Relaxed structures from a DFT study of interstitial H near the interface of Al2O3 on 4H-SiC(0001)

They can include metastable forms and reference structures, such as a clean host or a free molecule. Learned potentials proposed many of the starting structures, and made any amorphous part.

A periodic cell (Al50C75H5O81Si75, charge -1), relaxed in r2SCAN:
286
Lattice="11.0974 0 0 -0.4268 11.0892 0 0.2194 0.2714 24.2736" pbc="T T T"
C 8.19 0.767 0.142
C 10.344 3.085 0.224
C 7.319 3.712 0.239
C 4.289 4.419 0.164
C 6.495 6.638 0.196
C 0.467 8.196 0.169
C 5.607 9.59 0.235
C 0.043 0.1 0.304
C 5.187 1.477 0.297
C 2.233 2.296 0.346
C 3.477 7.5 0.292
C 8.691 8.894 0.279
C 2.651 10.33 0.256
C 1.312 5.228 0.398
C 9.472 5.962 0.434
Si 6.499 0.233 0.797
Si 8.624 2.492 0.785
Si 5.604 3.228 0.824
Si 4.756 6.168 0.751
Si 6.905 8.379 0.799
Si 0.934 9.9 0.824
Si 3.486 0.945 0.868
Si 0.472 1.833 0.872
Si 7.737 5.426 0.882
Si 1.738 7.006 0.85
Si 9.012 10.664 0.885
Si 2.652 4.015 0.985
Si 9.939 7.687 0.967
Si 3.932 9.191 0.959
Si 10.72 4.726 1.058
C 6.473 0.275 2.737
C 8.611 2.499 2.735
C 5.605 3.24 2.747
C 4.749 6.198 2.711
C 6.916 8.406 2.734
C 3.476 1.024 2.778
C 0.5 1.789 2.784
C 2.626 4 2.844
C 7.738 5.45 2.787
C 1.767 6.956 2.776
C 9.899 7.686 2.839
C 3.916 9.167 2.835
C 0.904 9.908 2.762
C 9.016 10.641 2.787
C 10.728 4.726 2.895
Si 1.768 0.535 3.389
Si 9.878 1.281 3.39
Si 6.898 2.003 3.355
Si 3.914 2.745 3.403
Si 9.003 4.213 3.422
Si 6.022 4.967 3.375
Si 3.058 5.737 3.401
Si 8.174 7.181 3.397
Si 5.198 7.918 3.372
Si 2.193 8.682 3.404
Si 10.308 9.424 3.408
Si 7.314 10.137 3.382
Si 4.343 10.891 3.404
Si 0.92 3.49 3.453
Si 0.076 6.463 3.451
C 1.766 0.536 5.303
C 9.875 1.284 5.305
C 6.888 2.011 5.282
C 3.906 2.753 5.311
C 0.919 3.491 5.341
C 9.011 4.227 5.323
C 6.024 4.974 5.29
C 3.051 5.723 5.314
C 0.065 6.455 5.342
C 8.167 7.19 5.305
C 5.187 7.921 5.293
C 2.189 8.669 5.314
C 10.303 9.422 5.31
C 7.31 10.141 5.295
C 4.33 10.891 5.308
Si 6.461 0.286 5.912
Si 3.474 1.028 5.919
Si 0.488 1.761 5.928
Si 8.583 2.504 5.922
Si 5.616 3.248 5.911
Si 2.63 3.991 5.928
Si 10.727 4.723 5.932
Si 7.729 5.466 5.91
Si 4.758 6.208 5.926
Si 1.772 6.947 5.942
Si 9.873 7.699 5.915
Si 6.884 8.421 5.92
Si 3.904 9.16 5.916
Si 0.914 9.902 5.925
Si 9.015 10.647 5.913
C 6.45 0.285 7.809
C 3.47 1.03 7.814
C 0.488 1.761 7.826
C 8.575 2.508 7.827
C 5.617 3.257 7.816
C 2.625 3.987 7.83
C 10.719 4.721 7.836
C 7.731 5.473 7.81
C 4.755 6.209 7.83
C 1.763 6.935 7.845
C 9.866 7.704 7.806
C 6.876 8.424 7.821
C 3.894 9.16 7.825
C 0.913 9.893 7.823
C 9.011 10.652 7.812
Si 8.142 0.778 8.442
Si 5.181 1.528 8.429
Si 2.201 2.26 8.447
Si 10.288 2.979 8.428
Si 4.335 4.482 8.448
Si 9.43 5.982 8.382
Si 8.576 8.932 8.436
Si 10.728 11.117 8.439
Si 7.314 3.765 8.463
Si 1.339 5.204 8.456
Si 6.463 6.701 8.461
Si 3.472 7.438 8.462
Si 0.477 8.169 8.45
Si 5.598 9.653 8.463
Si 2.617 10.399 8.452
C 8.112 0.778 10.343
C 5.181 1.545 10.305
C 10.269 2.923 10.325
C 9.461 6.026 10.284
C 8.546 8.968 10.325
C 10.729 11.091 10.333
C 2.205 2.265 10.363
C 7.334 3.799 10.399
C 4.336 4.478 10.351
C 1.324 5.175 10.385
H 10.545 6.204 10.401
C 6.492 6.694 10.358
C 3.459 7.428 10.37
C 0.467 8.147 10.362
C 5.581 9.648 10.376
C 2.612 10.407 10.36
Si 0.499 1.715 10.917
Si 8.539 2.48 10.927
Si 8.99 10.676 10.938
Si 6.4 0.289 10.993
Si 3.495 1.047 10.966
Si 5.616 3.253 10.961
Si 2.644 3.98 10.969
Si 10.758 4.547 10.998
Si 4.773 6.206 10.965
Si 1.76 6.909 10.998
Si 9.819 7.846 11.007
Si 6.859 8.426 11.019
Si 3.878 9.158 10.978
Si 0.919 9.87 10.971
Si 7.774 5.526 11.091
H 0.513 1.706 12.391
O 10.525 4.671 12.541
H 4.749 6.181 12.456
O 6.186 0.36 12.623
O 3.62 1.128 12.634
O 8.424 2.426 12.58
O 5.575 3.172 12.626
O 2.756 4.006 12.644
O 9.724 7.916 12.644
O 6.903 8.291 12.615
O 3.773 9.253 12.624
O 0.899 9.667 12.607
O 9.061 10.745 12.57
O 8.01 5.719 12.695
O 1.824 6.86 12.651
Al 4.265 10.825 13.516
Al 3.927 2.848 13.621
Al 8.077 7.459 13.634
Al 9.318 4.12 13.723
Al 2.006 8.496 13.716
Al 9.558 1.057 13.789
Al 6.871 2.336 13.776
Al 10.167 9.437 13.771
Al 2.564 5.44 13.964
O 10.321 2.642 14.15
O 10.521 11.146 14.402
O 7.951 1.028 14.629
O 7.7 3.776 14.585
O 2.716 10.172 14.591
O 5.086 1.893 14.652
O 2.901 7.109 14.727
O 8.68 8.91 14.67
O 2.072 1.78 14.804
O 3.906 4.375 14.755
O 0.458 8.716 14.788
O 1.233 4.613 14.936
Al 1.145 11.136 14.875
Al 0.708 2.868 15.069
O 9.724 5.266 15.063
O 5.193 10.408 15.114
O 7.55 6.837 15.273
Al 7.822 5.142 15.764
Al 6.674 11.181 15.822
Al 0.108 5.561 15.968
Al 3.869 9.625 16.088
Al 4.703 1.422 16.308
Al 8.094 8.404 16.316
Al 4.419 4.417 16.453
Al 2.9 7.211 16.498
O 11.017 2.448 16.641
O 1.026 6.902 16.644
Al 0.402 8.631 16.638
O 0.633 10.712 16.585
O 6.211 4.364 16.715
O 4.566 8.05 16.813
O 2.335 8.914 16.838
O 6.361 1.381 16.886
O 7.389 10.053 16.946
O 3.477 11.126 17.004
O 9.714 8.473 17.149
O 4.031 2.809 17.196
O 3.257 5.577 17.246
O 8.771 5.092 17.316
Al 0.274 0.972 17.525
O 0.262 4.775 17.596
Al 6.85 2.927 17.671
Al 9.952 3.629 17.712
O 7.209 7.526 17.814
O 8.523 2.567 17.913
Al 1.95 10.48 17.872
O 1.87 1.129 18.341
Al 1.812 5.29 18.346
Al 8.514 6.463 18.414
Al 5.413 7.828 18.405
O 10.128 0.252 18.495
O 0.621 9.027 18.579
Al 3.23 2.193 18.671
Al 7.17 10.335 18.752
Al 9.967 8.954 18.981
O 5.583 9.6 18.989
O 2.283 3.677 19.121
O 10.436 2.868 19.278
O 6.202 3.389 19.328
Al 9.185 1.495 19.4
O 9.778 7.187 19.41
O 2.621 10.059 19.422
O 4.56 1.166 19.544
O 5.494 6.268 19.496
O 7.394 0.865 19.552
O 1.634 6.494 19.641
O 3.766 7.928 19.602
Al 1.988 8.361 19.721
O 8.351 9.41 19.668
O 8.181 5.397 19.797
Al 4.24 10.42 19.834
Al 6.533 4.988 20.006
Al 0.835 3.183 20.052
Al 5.967 1.999 20.44
Al 4.415 6.895 20.838
O 1.299 1.8 20.942
Al 9.39 6.239 20.943
O 9.663 1.022 21.135
O 10.462 9.625 21.091
O 0.617 4.468 21.162
Al 0.33 0.31 21.537
O 4.372 2.677 21.51
Al 1.471 6.09 21.455
Al 8.59 9.21 21.471
O 3.397 5.611 21.591
O 1.756 8.376 21.55
O 4.347 10.272 21.612
O 8.232 7.4 21.664
O 5.668 7.818 21.747
O 7.227 2.282 21.81
O 6.466 5.067 21.821
O 10.874 6.823 21.794
Al 2.826 1.6 21.859
O 7.219 10.289 21.996
O 1.801 11.027 21.969
O 9.224 4.663 22.068
Al 8.353 0.863 22.371
Al 0.055 8.474 22.445
Al 6.839 6.761 22.514
Al 5.648 9.487 22.545
Al 7.668 3.892 22.558
Al 3.908 4.144 22.573
Al 2.801 9.698 22.589
Al 10.864 4.294 22.737
O 2.604 2.829 23.149
O 9.371 9.095 23.149
O 11.046 0.542 23.198
O 1.258 5.326 23.239
O 3.705 8.224 23.176
H 5.397 1.74 23.474
H 9.74 6.291 23.621

A periodic cell (Al50C75H5O81Si75, charge +1), relaxed in r2SCAN:
286
Lattice="11.0974 0 0 -0.4268 11.0892 0 0.2194 0.2714 24.2736" pbc="T T T"
C 8.17 0.784 0.119
C 10.318 3.066 0.219
C 7.306 3.734 0.21
C 4.274 4.425 0.172
C 6.477 6.643 0.22
C 0.43 8.194 0.204
C 5.578 9.615 0.176
C 0.05 0.077 0.29
C 5.167 1.505 0.311
C 3.422 7.499 0.277
C 8.669 8.9 0.256
C 2.581 10.463 0.282
C 2.206 2.323 0.373
C 1.284 5.222 0.372
C 9.452 5.966 0.425
Si 6.477 0.252 0.796
Si 8.598 2.508 0.785
Si 5.6 3.259 0.836
Si 4.732 6.175 0.76
Si 6.884 8.387 0.784
Si 8.992 10.669 0.849
Si 0.45 1.827 0.878
Si 7.723 5.436 0.897
Si 1.695 7.002 0.861
Si 3.916 9.194 0.895
Si 0.865 9.883 0.878
Si 3.484 1.059 0.977
Si 2.63 4.042 0.996
Si 10.697 4.726 1.048
Si 9.906 7.686 0.982
C 6.462 0.286 2.721
C 8.592 2.511 2.724
C 5.596 3.259 2.749
C 4.73 6.213 2.706
C 6.899 8.427 2.711
C 3.466 1.048 2.822
C 0.484 1.793 2.776
C 2.611 4.014 2.845
C 7.726 5.46 2.789
C 1.742 6.955 2.773
C 9.874 7.694 2.841
C 3.883 9.192 2.772
C 0.906 9.913 2.774
C 9.016 10.656 2.753
C 10.71 4.73 2.882
Si 1.75 0.547 3.409
Si 9.861 1.292 3.386
Si 6.885 2.017 3.358
Si 3.907 2.779 3.428
Si 8.989 4.224 3.428
Si 6.014 4.986 3.386
Si 3.041 5.748 3.409
Si 8.153 7.193 3.403
Si 5.178 7.936 3.351
Si 2.18 8.68 3.403
Si 10.291 9.429 3.412
Si 7.308 10.151 3.369
Si 4.337 10.899 3.405
Si 0.903 3.501 3.455
Si 0.053 6.467 3.456
C 1.755 0.546 5.301
C 9.864 1.293 5.291
C 6.876 2.021 5.273
C 3.898 2.769 5.314
C 0.906 3.502 5.337
C 9.002 4.238 5.324
C 6.021 4.99 5.297
C 3.041 5.733 5.307
C 0.051 6.463 5.339
C 8.153 7.202 5.304
C 5.171 7.939 5.268
C 2.183 8.678 5.301
C 10.292 9.428 5.308
C 7.303 10.153 5.276
C 4.321 10.897 5.296
Si 6.453 0.296 5.907
Si 3.466 1.039 5.918
Si 0.476 1.772 5.926
Si 8.572 2.512 5.92
Si 5.609 3.262 5.916
Si 2.619 4.003 5.93
Si 10.715 4.734 5.939
Si 7.73 5.481 5.931
Si 4.747 6.223 5.921
Si 1.762 6.956 5.937
Si 9.86 7.7 5.926
Si 6.87 8.435 5.911
Si 3.894 9.17 5.915
Si 0.906 9.91 5.922
Si 9.005 10.658 5.91
C 6.441 0.295 7.798
C 3.464 1.04 7.805
C 0.481 1.768 7.813
C 8.567 2.516 7.816
C 5.612 3.268 7.808
C 2.619 3.997 7.82
C 10.72 4.729 7.842
C 7.75 5.491 7.843
C 4.747 6.222 7.816
C 1.759 6.946 7.828
C 9.862 7.703 7.824
C 6.864 8.436 7.806
C 3.885 9.171 7.815
C 0.908 9.902 7.81
C 9.002 10.66 7.799
Si 8.133 0.788 8.436
Si 5.174 1.538 8.423
Si 2.194 2.269 8.44
Si 10.281 2.98 8.418
Si 4.329 4.494 8.44
Si 1.343 5.218 8.447
Si 9.464 5.985 8.438
Si 0.48 8.18 8.442
Si 8.562 8.943 8.427
Si 2.609 10.411 8.447
Si 10.72 11.125 8.427
Si 7.307 3.772 8.461
Si 6.449 6.715 8.458
Si 3.463 7.449 8.454
Si 5.587 9.664 8.456
C 8.103 0.792 10.336
C 5.167 1.55 10.297
C 10.263 2.938 10.303
C 4.324 4.488 10.34
C 6.434 6.718 10.347
C 0.471 8.164 10.337
C 8.535 8.975 10.306
C 10.719 11.103 10.315
C 2.196 2.274 10.354
C 7.305 3.797 10.381
C 1.332 5.194 10.36
C 9.422 6.021 10.383
C 3.433 7.443 10.356
C 5.568 9.66 10.365
C 2.602 10.421 10.354
Si 0.487 1.727 10.902
Si 8.533 2.502 10.91
Si 5.602 3.258 10.939
Si 10.777 4.582 10.921
Si 9.84 7.856 10.943
Si 8.982 10.684 10.916
Si 6.391 0.297 10.984
Si 3.485 1.058 10.961
Si 2.636 3.989 10.956
Si 4.734 6.223 10.956
Si 1.736 6.919 10.98
Si 6.844 8.438 11.006
Si 3.864 9.165 10.965
Si 0.909 9.884 10.954
Si 7.693 5.536 11.051
H 9.804 5.987 11.442
H 0.502 1.707 12.376
H 4.714 6.196 12.447
O 10.549 4.658 12.493
O 9.069 10.751 12.547
O 6.18 0.355 12.615
O 3.622 1.142 12.635
O 8.431 2.463 12.567
O 5.585 3.187 12.608
O 2.759 4.011 12.635
O 1.809 6.867 12.637
O 9.734 7.922 12.593
O 6.896 8.309 12.602
O 3.752 9.254 12.616
O 0.881 9.672 12.593
O 7.978 5.727 12.663
Al 4.251 10.826 13.491
Al 3.97 2.875 13.592
Al 8.09 7.458 13.574
Al 9.341 4.085 13.676
Al 2.002 8.49 13.692
Al 10.188 9.445 13.711
Al 9.575 1.047 13.768
Al 6.885 2.355 13.761
Al 2.557 5.43 13.946
O 10.343 2.627 14.12
O 10.517 11.138 14.395
O 7.966 1.031 14.605
O 5.13 1.928 14.639
O 7.728 3.772 14.59
O 8.703 8.922 14.616
O 2.713 10.162 14.597
O 3.927 4.39 14.737
O 2.881 7.095 14.726
O 2.072 1.745 14.844
O 0.464 8.738 14.775
Al 1.128 11.115 14.883
O 1.251 4.581 14.95
O 9.757 5.242 15.022
Al 0.714 2.835 15.058
O 5.168 10.44 15.126
O 7.612 6.834 15.235
Al 7.926 5.147 15.731
Al 6.689 11.179 15.779
Al 0.119 5.514 15.981
Al 3.837 9.618 16.07
Al 8.148 8.395 16.23
Al 4.749 1.396 16.267
Al 4.448 4.413 16.424
Al 2.844 7.174 16.49
O 10.965 2.399 16.618
O 0.979 6.898 16.634
Al 0.378 8.626 16.61
O 0.602 10.715 16.607
O 6.246 4.396 16.752
O 4.535 8.007 16.824
O 2.314 8.897 16.837
O 6.413 1.391 16.889
O 7.372 10.018 16.899
O 3.481 11.129 17.014
O 4.065 2.794 17.145
O 9.708 8.469 17.146
O 8.905 5.082 17.299
O 3.257 5.546 17.264
Al 0.242 0.971 17.583
O 0.35 4.709 17.629
Al 6.857 2.956 17.698
Al 10.045 3.578 17.748
O 7.295 7.448 17.712
Al 1.929 10.46 17.851
O 8.539 2.639 18.089
Al 5.631 7.781 18.208
O 1.863 1.119 18.375
Al 1.879 5.183 18.412
Al 8.651 6.484 18.359
O 9.662 11.221 18.538
Al 3.292 2.137 18.594
O 0.585 9.082 18.605
Al 7.124 10.315 18.685
O 5.545 9.486 18.884
Al 9.902 9.088 18.979
O 10.658 2.597 19.207
O 2.385 3.575 19.207
O 2.699 10.007 19.344
Al 9.154 1.461 19.398
O 6.163 3.463 19.354
O 9.83 7.246 19.418
O 7.375 0.818 19.546
O 4.611 1.191 19.471
O 5.362 6.461 19.513
O 8.186 9.298 19.608
O 1.692 6.448 19.677
Al 4.311 10.472 19.674
O 8.141 5.506 19.756
Al 1.784 8.428 19.827
Al 6.479 5.12 19.943
Al 1.021 2.841 20.112
Al 5.924 2.051 20.454
O 3.384 8.136 20.601
Al 9.438 6.288 20.92
O 10.206 9.705 20.941
O 1.524 1.367 21.036
Al 4.426 6.895 21.059
O 9.625 1.17 21.196
O 0.673 4.185 21.179
Al 1.507 5.817 21.424
Al 8.518 9.185 21.405
O 4.515 10.333 21.437
Al 11.161 0.264 21.485
O 1.367 9.096 21.514
O 4.426 2.558 21.599
O 3.421 5.472 21.597
O 11.026 6.846 21.733
O 8.284 7.395 21.707
O 7.209 2.34 21.789
O 6.448 5.147 21.779
O 5.73 7.882 21.853
O 9.251 4.691 22.014
Al 3.027 9.332 22.039
O 7.274 10.363 21.963
Al 2.989 1.44 22.123
Al 8.267 0.945 22.377
Al 7.659 3.957 22.516
Al -0.002 8.524 22.525
Al 5.758 9.602 22.482
Al 3.939 4.066 22.61
Al 6.886 6.786 22.565
Al 10.844 4.199 22.73
O 2.755 10.959 23.033
O 0.388 0.354 23.14
O 3.514 8.036 23.122
O 9.368 9.147 23.114
O 2.604 2.817 23.172
O 1.228 5.251 23.217
H 5.362 1.77 23.491
H 9.727 6.282 23.611

A periodic cell (Al50C75H5O81Si75, net moment 1 μB), relaxed in r2SCAN:
286
Lattice="11.0974 0 0 -0.4268 11.0892 0 0.2194 0.2714 24.2736" pbc="T T T"
C 8.167 0.785 0.113
C 10.315 3.063 0.21
C 7.304 3.732 0.208
C 4.272 4.424 0.169
C 6.476 6.643 0.217
C 0.429 8.192 0.197
C 5.578 9.617 0.168
C 0.047 0.077 0.283
C 5.166 1.504 0.305
C 3.421 7.498 0.263
C 8.668 8.901 0.252
C 2.578 10.463 0.273
C 2.203 2.322 0.366
C 1.282 5.221 0.368
C 9.45 5.965 0.416
Si 6.476 0.253 0.795
Si 8.596 2.507 0.785
Si 5.598 3.257 0.836
Si 4.732 6.175 0.756
Si 6.881 8.388 0.78
Si 8.989 10.671 0.844
Si 0.447 1.826 0.874
Si 7.721 5.435 0.894
Si 1.695 7.001 0.854
Si 3.917 9.194 0.885
Si 0.863 9.884 0.872
Si 3.483 1.059 0.971
Si 2.628 4.04 0.993
Si 10.694 4.723 1.04
Si 9.904 7.685 0.977
C 6.461 0.286 2.717
C 8.591 2.51 2.72
C 5.594 3.258 2.744
C 4.73 6.214 2.695
C 6.897 8.429 2.701
C 9.011 10.66 2.739
C 3.468 1.048 2.814
C 0.481 1.794 2.767
C 2.609 4.011 2.838
C 7.724 5.457 2.779
C 1.744 6.954 2.76
C 9.872 7.694 2.829
C 3.887 9.194 2.757
C 0.907 9.916 2.762
C 10.708 4.724 2.868
Si 5.178 7.937 3.349
Si 1.75 0.553 3.402
Si 9.861 1.292 3.387
Si 6.884 2.018 3.36
Si 3.906 2.778 3.429
Si 8.988 4.223 3.426
Si 6.011 4.985 3.382
Si 3.043 5.745 3.401
Si 0.051 6.461 3.439
Si 8.147 7.192 3.392
Si 2.186 8.682 3.388
Si 10.287 9.434 3.397
Si 7.309 10.152 3.369
Si 4.337 10.899 3.403
Si 0.902 3.5 3.454
C 1.756 0.558 5.283
C 9.864 1.294 5.292
C 6.877 2.022 5.272
C 3.898 2.769 5.314
C 0.906 3.501 5.332
C 9.001 4.236 5.315
C 6.016 4.988 5.285
C 3.046 5.728 5.288
C 0.047 6.446 5.308
C 8.143 7.2 5.277
C 5.174 7.941 5.265
C 2.202 8.685 5.273
C 10.282 9.443 5.277
C 7.304 10.154 5.274
C 4.322 10.899 5.294
Si 6.455 0.297 5.911
Si 3.464 1.039 5.92
Si 0.477 1.774 5.933
Si 8.575 2.515 5.926
Si 5.608 3.263 5.917
Si 2.616 4.006 5.934
Si 10.714 4.732 5.941
Si 7.725 5.48 5.92
Si 4.745 6.223 5.92
Si 1.758 6.96 5.903
Si 9.86 7.702 5.885
Si 6.876 8.433 5.914
Si 3.897 9.171 5.914
Si 0.906 9.911 5.888
Si 9.006 10.658 5.914
C 6.447 0.293 7.8
C 3.468 1.042 7.809
C 0.479 1.777 7.823
C 8.573 2.516 7.818
C 5.612 3.268 7.807
C 2.616 4 7.825
C 10.718 4.74 7.833
C 7.736 5.484 7.808
C 4.748 6.223 7.816
C 1.796 6.915 7.804
C 9.809 7.693 7.777
Si 0.476 8.195 7.806
C 6.87 8.435 7.81
C 3.885 9.171 7.82
C 0.925 9.969 7.787
C 9.01 10.653 7.81
Si 8.142 0.785 8.443
Si 5.179 1.539 8.425
Si 2.194 2.273 8.448
Si 10.284 3.003 8.442
Si 4.328 4.494 8.443
Si 10.723 11.136 8.447
Si 7.313 3.775 8.457
Si 1.332 5.221 8.47
Si 9.437 5.987 8.456
Si 6.46 6.707 8.456
Si 3.466 7.446 8.466
Si 8.574 8.93 8.455
Si 5.594 9.66 8.459
Si 2.615 10.415 8.46
H 0.459 7.992 9.59
C 8.122 0.777 10.342
C 5.18 1.548 10.3
C 10.272 2.987 10.328
C 4.329 4.484 10.341
C 9.457 6.006 10.334
C 6.465 6.702 10.345
C 8.58 8.929 10.343
C 10.731 11.111 10.336
C 2.201 2.275 10.362
C 7.323 3.794 10.377
C 1.331 5.205 10.383
C 3.45 7.436 10.373
C 5.583 9.652 10.368
C 2.61 10.418 10.369
C 0.486 8.149 10.671
Si 0.477 1.763 10.912
Si 8.554 2.499 10.907
Si 5.623 3.263 10.93
Si 8.998 10.653 10.927
Si 6.406 0.291 10.985
Si 3.495 1.062 10.966
Si 2.629 3.994 10.96
Si 10.689 4.727 10.956
Si 7.779 5.538 11.045
Si 4.768 6.212 10.955
Si 6.864 8.42 11.007
Si 3.878 9.161 10.973
Si 0.921 9.922 11.038
Si 1.785 6.879 11.063
Si 9.82 7.706 11.064
H 0.507 1.716 12.388
H 4.743 6.182 12.446
O 10.578 4.685 12.54
O 6.184 0.339 12.617
O 3.639 1.146 12.644
O 8.43 2.436 12.569
O 5.61 3.191 12.603
O 2.78 4.006 12.642
O 6.874 8.288 12.608
O 3.757 9.249 12.627
O 9.072 10.737 12.564
O 7.981 5.707 12.678
O 1.889 6.815 12.716
O 9.684 7.895 12.709
O 0.925 9.785 12.693
Al 4.259 10.822 13.492
Al 4.012 2.899 13.568
Al 8.057 7.437 13.596
Al 9.356 4.128 13.677
Al 2.031 8.495 13.738
Al 9.552 1.067 13.763
Al 6.902 2.368 13.762
Al 10.104 9.45 13.763
Al 2.571 5.435 13.959
O 10.325 2.638 14.136
O 10.436 11.132 14.464
O 7.953 1.04 14.618
O 5.137 1.946 14.642
O 7.738 3.778 14.598
O 2.729 10.13 14.63
O 3.944 4.4 14.739
O 8.619 8.95 14.658
O 2.905 7.108 14.778
O 0.451 8.76 14.8
Al 1.081 11.041 14.835
O 2.022 1.673 14.855
O 1.273 4.561 14.974
Al 0.709 2.81 15.055
O 9.762 5.245 15.066
O 5.164 10.455 15.145
O 7.602 6.821 15.266
Al 7.933 5.137 15.746
Al 6.693 11.179 15.791
Al 0.142 5.504 15.989
Al 3.838 9.615 16.087
Al 4.744 1.386 16.257
Al 8.121 8.391 16.261
Al 4.447 4.408 16.428
Al 2.852 7.175 16.529
O 10.959 2.401 16.633
Al 0.373 8.624 16.633
O 0.598 10.678 16.611
O 0.982 6.897 16.651
O 6.238 4.39 16.762
O 6.401 1.387 16.9
O 4.543 8.011 16.852
O 2.322 8.891 16.881
O 7.356 10.023 16.93
O 3.485 11.127 17.038
O 4.052 2.786 17.137
O 9.694 8.461 17.162
O 8.881 5.066 17.329
O 3.261 5.54 17.285
Al 0.234 0.942 17.541
O 0.343 4.712 17.643
Al 6.851 2.951 17.697
O 7.287 7.448 17.74
Al 10.036 3.576 17.753
Al 1.926 10.464 17.854
O 8.53 2.623 18.078
Al 5.626 7.784 18.238
O 1.842 1.121 18.362
Al 1.875 5.179 18.42
Al 8.643 6.477 18.371
O 9.663 11.232 18.541
Al 3.278 2.129 18.581
O 0.574 9.068 18.617
Al 7.111 10.322 18.705
O 5.537 9.489 18.91
Al 9.895 9.079 18.987
O 10.622 2.633 19.239
O 2.38 3.569 19.207
Al 9.152 1.469 19.397
O 6.16 3.462 19.357
O 9.822 7.241 19.429
O 2.671 10.033 19.37
O 4.599 1.196 19.475
O 5.354 6.459 19.529
O 7.366 0.825 19.561
O 8.183 9.305 19.618
O 1.691 6.448 19.685
Al 4.294 10.478 19.677
O 8.13 5.508 19.773
Al 1.78 8.427 19.828
Al 6.47 5.116 19.95
Al 1.009 2.842 20.106
Al 5.922 2.048 20.453
O 3.395 8.148 20.58
Al 9.431 6.283 20.928
O 10.208 9.702 20.941
O 1.517 1.368 21.029
Al 4.417 6.902 21.073
O 9.618 1.164 21.196
O 0.676 4.184 21.18
Al 1.501 5.816 21.428
Al 8.519 9.186 21.411
O 4.515 10.34 21.439
Al 11.156 0.265 21.479
O 1.368 9.074 21.517
O 4.424 2.56 21.6
O 3.417 5.476 21.601
O 11.018 6.841 21.738
O 8.283 7.396 21.714
O 7.205 2.342 21.79
O 6.442 5.145 21.786
O 5.732 7.886 21.851
O 9.248 4.687 22.014
Al 3.026 9.337 22.031
O 7.273 10.364 21.963
Al 2.983 1.443 22.115
Al 8.262 0.947 22.376
Al 7.656 3.956 22.518
Al -0.005 8.518 22.526
Al 5.758 9.605 22.479
Al 3.936 4.066 22.61
Al 6.883 6.786 22.566
Al 10.843 4.194 22.727
O 2.747 10.961 23.021
O 0.388 0.356 23.132
O 3.516 8.03 23.104
O 9.369 9.151 23.111
O 2.598 2.818 23.165
O 1.227 5.249 23.213
H 5.363 1.769 23.485
H 9.72 6.283 23.602
